Relaxed crystal structures

Li4Ni3Ti3Sb2O16 (C2/m), relaxed in r2SCAN+U:
{"group": "C2/m", "cell": {"a": 10.325, "b": 6.047, "c": 10.312, "beta": 109.72}, "sites": [["Li", "4i", 0.9287, 0, 0.3163], ["Li", "4i", 0.4401, 0, 0.8253], ["Ti", "2a", 0, 0, 0], ["Ti", "4e", 0.25, 0.25, 0], ["Ni", "2d", 0, 0.5, 0.5], ["Ni", "4i", 0.2519, 0, 0.2462], ["Sb", "4f", 0.25, 0.25, 0.5], ["O", "4i", 0.8688, 0, 0.1072], ["O", "4i", 0.3653, 0, 0.6135], ["O", "4i", 0.1376, 0, 0.3844], ["O", "4i", 0.6446, 0, 0.8931], ["O", "8j", 0.8638, 0.2675, 0.384], ["O", "8j", 0.3729, 0.2742, 0.8924]]}

Li4Ni3Ti3Sb2O16 (C2), relaxed in r2SCAN+U:
{"group": "C2", "cell": {"a": 10.32, "b": 6.054, "c": 10.32, "beta": 109.67}, "sites": [["Li", "4c", 0.9284, 0, 0.3154], ["Li", "4c", 0.4387, 0, 0.823], ["Ti", "2a", 0, 0.0263, 0], ["Ti", "4c", 0.2645, 0.235, 0.0017], ["Ni", "2b", 0, 0.4999, 0.5], ["Ni", "4c", 0.2519, -0.0003, 0.2465], ["Sb", "4c", 0.25, 0.2498, 0.5], ["O", "4c", 0.868, 0.0003, 0.1056], ["O", "4c", 0.3652, -0.0002, 0.6132], ["O", "4c", 0.1376, -0.0003, 0.3846], ["O", "4c", 0.6425, 0.0005, 0.891], ["O", "4c", 0.8639, 0.2674, 0.3841], ["O", "4c", 0.8638, 0.7322, 0.384], ["O", "4c", 0.3732, 0.2741, 0.891], ["O", "4c", 0.3721, 0.7277, 0.8911]]}
